Relaxed structures from a DFT study of rutile TiO2 with 2 Al for Ti and 1 O vacancy in 16 formula units; lowest arrangement found, (001) film at +2% biaxial strain

They can include metastable forms, forms that only their symmetry keeps from distorting, and reference structures, such as a clean host or a free molecule. Many lattices were held, and may come from another functional. Learned potentials proposed many of the starting structures, and made any amorphous part.

A crystal, started in the rutile structure (Al2Ti14O31), relaxed in PBEsol while clamped as a (001) film:
{"group": "Cm", "cell": {"a": 11.604, "b": 13.084, "c": 8.835, "beta": 130.97}, "sites": [["Al", "2a", 0.1242, 0, 0.4894], ["Al", "2a", 0.3676, 0, 0.4893], ["O", "2a", 0.0903, 0.5, 0.7024], ["O", "2a", 0.115, 0, 0.7027], ["O", "2a", 0.1524, 0, 0.302], ["O", "2a", 0.3371, 0, 0.6716], ["O", "2a", 0.3408, 0.5, 0.6788], ["O", "2a", 0.4087, 0, 0.3156], ["O", "2a", 0.4096, 0.5, 0.3153], ["O", "4b", 0.0975, 0.2482, 0.1926], ["O", "4b", 0.1247, 0.4042, 0.008], ["O", "4b", 0.1251, 0.151, 0.4956], ["O", "4b", 0.1259, 0.3502, 0.4966], ["O", "4b", 0.1274, 0.0964, 0.9996], ["O", "4b", 0.1529, 0.2501, 0.8042], ["O", "4b", 0.3478, 0.2501, 0.193], ["O", "4b", 0.3736, 0.4036, 0.9995], ["O", "4b", 0.3744, 0.1516, 0.4955], ["O", "4b", 0.3754, 0.3506, 0.4959], ["O", "4b", 0.3842, 0.0959, 0.0074], ["O", "4b", 0.4029, 0.25, 0.804], ["Ti", "2a", 0.0138, 0, 0.0264], ["Ti", "2a", 0.1319, 0.5, 0.5459], ["Ti", "2a", 0.2633, 0.5, 0.037], ["Ti", "2a", 0.2745, 0, 0.0365], ["Ti", "2a", 0.4172, 0.5, 0.5467], ["Ti", "2a", 0.4696, 0, 0.9382], ["Ti", "4b", 0.1162, 0.2472, 0.9943], ["Ti", "4b", 0.2388, 0.2465, 0.4902], ["Ti", "4b", 0.367, 0.2529, 0.9953], ["Ti", "4b", 0.4892, 0.2499, 0.4911]]}

A crystal, started in the rutile structure (Al2Ti14O31), relaxed in r2SCAN+rVV10 while clamped as a (001) film:
{"group": "Cm", "cell": {"a": 11.631, "b": 13.054, "c": 8.834, "beta": 131.14}, "sites": [["Al", "2a", 0.1241, 0, 0.49], ["Al", "2a", 0.3669, 0, 0.4899], ["O", "2a", 0.0891, 0.5, 0.7023], ["O", "2a", 0.1144, 0, 0.7025], ["O", "2a", 0.1519, 0, 0.3026], ["O", "2a", 0.3364, 0, 0.6717], ["O", "2a", 0.3413, 0.5, 0.6814], ["O", "2a", 0.4067, 0, 0.3159], ["O", "2a", 0.4102, 0.5, 0.3157], ["O", "4b", 0.0965, 0.2476, 0.1927], ["O", "4b", 0.1241, 0.151, 0.496], ["O", "4b", 0.1241, 0.3503, 0.496], ["O", "4b", 0.1248, 0.4041, 0.0091], ["O", "4b", 0.1269, 0.0965, 0.9993], ["O", "4b", 0.1525, 0.25, 0.8048], ["O", "4b", 0.3467, 0.25, 0.193], ["O", "4b", 0.373, 0.4035, 0.9992], ["O", "4b", 0.3734, 0.1514, 0.4959], ["O", "4b", 0.3738, 0.3505, 0.4958], ["O", "4b", 0.3847, 0.096, 0.0089], ["O", "4b", 0.4025, 0.2497, 0.8047], ["Ti", "2a", 0.0133, 0, 0.0259], ["Ti", "2a", 0.1318, 0.5, 0.5468], ["Ti", "2a", 0.2635, 0.5, 0.0373], ["Ti", "2a", 0.2743, 0, 0.0371], ["Ti", "2a", 0.4164, 0.5, 0.5471], ["Ti", "2a", 0.4697, 0, 0.9389], ["Ti", "4b", 0.1206, 0.2473, 0.9936], ["Ti", "4b", 0.2405, 0.2457, 0.4882], ["Ti", "4b", 0.3709, 0.2528, 0.9935], ["Ti", "4b", 0.4906, 0.2498, 0.4885]]}

A crystal, started in the rutile structure (Al2Ti14O31), relaxed in LDA while clamped as a (001) film:
{"group": "Cm", "cell": {"a": 11.512, "b": 12.966, "c": 8.759, "beta": 131.07}, "sites": [["Al", "2a", 0.123, 0, 0.4884], ["Al", "2a", 0.3663, 0, 0.4884], ["O", "2a", 0.0896, 0.5, 0.7037], ["O", "2a", 0.1153, 0, 0.7039], ["O", "2a", 0.1506, 0, 0.3002], ["O", "2a", 0.3361, 0, 0.6713], ["O", "2a", 0.3416, 0.5, 0.682], ["O", "2a", 0.4078, 0, 0.3151], ["O", "2a", 0.4082, 0.5, 0.3149], ["O", "4b", 0.0963, 0.2481, 0.192], ["O", "4b", 0.1236, 0.1511, 0.4952], ["O", "4b", 0.1241, 0.4037, 0.0076], ["O", "4b", 0.1244, 0.3504, 0.4965], ["O", "4b", 0.1268, 0.0967, 0.9986], ["O", "4b", 0.1516, 0.25, 0.8026], ["O", "4b", 0.3465, 0.2501, 0.1924], ["O", "4b", 0.3725, 0.4033, 0.9985], ["O", "4b", 0.3731, 0.1514, 0.4952], ["O", "4b", 0.3738, 0.3506, 0.496], ["O", "4b", 0.3841, 0.0963, 0.0075], ["O", "4b", 0.4016, 0.2499, 0.8026], ["Ti", "2a", 0.0116, 0, 0.0227], ["Ti", "2a", 0.1312, 0.5, 0.5462], ["Ti", "2a", 0.2626, 0.5, 0.0348], ["Ti", "2a", 0.2727, 0, 0.0347], ["Ti", "2a", 0.4162, 0.5, 0.5465], ["Ti", "2a", 0.4696, 0, 0.9388], ["Ti", "4b", 0.1213, 0.2478, 0.9962], ["Ti", "4b", 0.2438, 0.2463, 0.4938], ["Ti", "4b", 0.3718, 0.2522, 0.9966], ["Ti", "4b", 0.4942, 0.25, 0.4946]]}
